Relaxed crystal structures

UO2Cl (Cmcm), relaxed in r2SCAN+rVV10:
{"group": "Cmcm", "cell": {"a": 4.114, "b": 18.777, "c": 3.956}, "sites": [["U", "4c", 0, 0.0851, 0.25], ["O", "4c", 0, 0.5853, 0.25], ["O", "4c", 0, 0.9619, 0.25], ["Cl", "4c", 0, 0.8091, 0.25]]}

UO2Cl (Cmcm), relaxed in PBEsol:
{"group": "Cmcm", "cell": {"a": 4.111, "b": 19.757, "c": 3.925}, "sites": [["U", "4c", 0, 0.0802, 0.25], ["O", "4c", 0, 0.5814, 0.25], ["O", "4c", 0, 0.9641, 0.25], ["Cl", "4c", 0, 0.82, 0.25]]}

UOCl3 (P42/mnm), relaxed in r2SCAN+rVV10:
{"group": "P4_2/mnm", "cell": {"a": 11.244, "c": 4.089}, "sites": [["U", "4f", 0.1329, 0.1329, 0], ["O", "4g", 0.1261, 0.1261, 0.5], ["Cl", "4g", 0.1079, 0.8921, 0], ["Cl", "8i", 0.3534, 0.122, 0]]}

UO3 (P-3m1), relaxed in r2SCAN+rVV10:
{"group": "P-3m1", "cell": {"a": 3.773, "c": 4.112}, "sites": [["U", "1a", 0, 0, 0], ["O", "1b", 0, 0, 0.5], ["O", "2d", "1/3", "2/3", 0.1173]]}

U2O3Cl4 (C2/m), relaxed in r2SCAN+rVV10:
{"group": "C2/m", "cell": {"a": 15.327, "b": 4.102, "c": 7.521, "beta": 96.9}, "sites": [["U", "4i", 0.0579, 0, 0.2612], ["O", "4i", 0.5542, 0, 0.2709], ["O", "2a", 0, 0, 0], ["Cl", "4i", 0.1044, 0, 0.6229], ["Cl", "4i", 0.2127, 0, 0.1884]]}

U2O3Cl4 (C2/m), relaxed in r2SCAN+rVV10:
{"group": "C2/m", "cell": {"a": 20.827, "b": 4.094, "c": 11.349, "beta": 122.73}, "sites": [["U", "4i", 0.1087, 0, 0.1122], ["U", "4i", -0.0018, 0, 0.2996], ["O", "4i", 0.0005, 0, 0.115], ["O", "4i", 0.6042, 0, 0.1083], ["O", "4i", 0.4988, 0, 0.3011], ["Cl", "4i", 0.1476, 0, 0.9125], ["Cl", "4i", 0.1479, 0, 0.383], ["Cl", "4i", 0.2523, 0, 0.2481], ["Cl", "4i", 0.0898, 0, 0.5887]]}

U2O2Cl5 (Cmmm), relaxed in r2SCAN+rVV10:
{"group": "Cmmm", "cell": {"a": 8.421, "b": 13.908, "c": 4.095}, "sites": [["U", "4i", 0, 0.1972, 0], ["O", "4j", 0, 0.1974, 0.5], ["Cl", "2a", 0, 0, 0], ["Cl", "8p", 0.1896, 0.3597, 0]]}

UOCl3 (Cmcm), relaxed in r2SCAN+rVV10:
{"group": "Cmcm", "cell": {"a": 4.076, "b": 14.849, "c": 8.345}, "sites": [["U", "4c", 0, 0.0581, 0.25], ["O", "4c", 0, 0.5533, 0.25], ["Cl", "4c", 0, 0.226, 0.25], ["Cl", "8f", 0, 0.0992, 0.5649]]}

U2O3Cl4 (C2/m), relaxed in r2SCAN+rVV10:
{"group": "I2/m", "cell": {"a": 14.538, "b": 4.102, "c": 13.694, "beta": 92.58}, "sites": [["U", "4i", 0.0317, 0, 0.1365], ["U", "4i", 0.2275, 0, 0.9568], ["O", "4i", 0.0848, 0, 0.9847], ["O", "4i", 0.5316, 0, 0.6322], ["O", "4i", 0.7246, 0, 0.4577], ["Cl", "4i", 0.1458, 0, 0.7798], ["Cl", "4i", 0.2223, 0, 0.1508], ["Cl", "4i", 0.0649, 0, 0.3185], ["Cl", "4i", 0.3968, 0, 0.937]]}

U2O3Cl4 (P2/m), relaxed in r2SCAN+rVV10:
{"group": "P2/m", "cell": {"a": 10.959, "b": 4.093, "c": 11.361, "beta": 121.18}, "sites": [["U", "2m", 0.2032, 0, 0.0974], ["U", "2m", 0.0029, 0, 0.3025], ["O", "2m", -0.001, 0, 0.114], ["O", "2n", 0.1948, 0.5, 0.0927], ["O", "2n", 0.0019, 0.5, 0.3033], ["Cl", "2m", 0.2761, 0, 0.902], ["Cl", "2m", 0.2754, 0, 0.3713], ["Cl", "2m", 0.4714, 0, 0.2377], ["Cl", "2m", 0.1683, 0, 0.5843]]}

U2O3Cl4 (C2/m), relaxed in r2SCAN+rVV10:
{"group": "C2/m", "cell": {"a": 27.333, "b": 4.098, "c": 7.906, "beta": 114.51}, "sites": [["U", "4i", 0.0248, 0, 0.2423], ["U", "4i", 0.1422, 0, 0.0624], ["O", "4i", 0.0482, 0, 0.0122], ["O", "4i", 0.5242, 0, 0.2449], ["O", "4i", 0.6357, 0, 0.0569], ["Cl", "4i", 0.0603, 0, 0.6557], ["Cl", "4i", 0.1309, 0, 0.3994], ["Cl", "4i", 0.1902, 0, 0.8554], ["Cl", "4i", 0.2349, 0, 0.3112]]}
